Computed properties of Ca2Pt2Ge (Fdd2)

The starting structure is a guess, made by putting other elements into another crystal's structure, and relaxing or resizing it with learned potentials.

How was it computed?
r2SCAN: meta-GGA DFT (our DFT code), gave the structure
PBEsol: plane-wave DFT (our DFT code), relaxed for itself
MACE-MPA-0: machine-learned potential, relaxed for itself

Computing times, on virtual CPUs of a shared AMD EPYC server
Method | k-points | One run
r2SCAN (our DFT code) | 6×6×6 | 2.3 min on 1 CPU
r2SCAN (VASP) | 6×6×6 | not given
PBEsol (our DFT code) | 6×6×6 | 96 s on 1 CPU
r2SCAN+SOC (our DFT code) | 6×6×6 | 2.8 min on 2 CPUs
HSE06 (our DFT code) | 6×6×6 | 1.8 min on 8 CPUs
HSE12s (our DFT code) | 6×6×6 | 86 s on 8 CPUs
MACE-MPA-0 | n/a | under 1 s on 1 CPU
One run is the wall time to compute the 10-atom cell from scratch, at fixed geometry with those k-points, plus any analysis of its bands, orbitals and charges, which differs between methods.

The density of states is a broadened average over interpolated bands, and can be 20% or more from the value at the Fermi level itself.

Where are the atoms?
The crystal is orthorhombic (Fdd2). Its primitive cell in extended XYZ format, in Å:
10
Lattice="0 0 5.5575 -4.8984 0 -2.7788 0 -7.848 -2.7788" pbc="T T T"
Ca -0.817 -4.643 2.793
Ca -4.082 -3.205 -2.765
Ca -1.633 -0.719 1.403
Ca -3.266 -7.129 -4.154
Ge 0 0 4.03
Ge -2.449 -3.924 -0.138
Pt -0.876 -5.858 0.006
Pt -4.022 -1.99 0.006
Pt -1.573 -1.934 -1.383
Pt -3.326 -5.914 -1.383

What does the calculation predict?
Property | r2SCAN | PBEsol | MACE-MPA-0
Formation energy (eV/atom) | −1.024 | −0.933 | −0.949
Volume per atom (Å³) | 21.36 | 20.95 | 21.82
Bulk modulus (GPa) | n/a | 79 | 65
Density of states at E_F (states/eV per atom) | 0.36 | 0.40 | n/a
Shear modulus (GPa) | n/a | 35 | 32
Debye temperature from elasticity (K) | n/a | 243 | 234
Highest phonon at Γ (cm⁻¹) | n/a | 257 | 235

It has no band gap in r2SCAN. It has none in HSE06 or HSE12s either.

What is known of its stability?
At 0 K, PBEsol finds no imaginary vibration at the zone centre.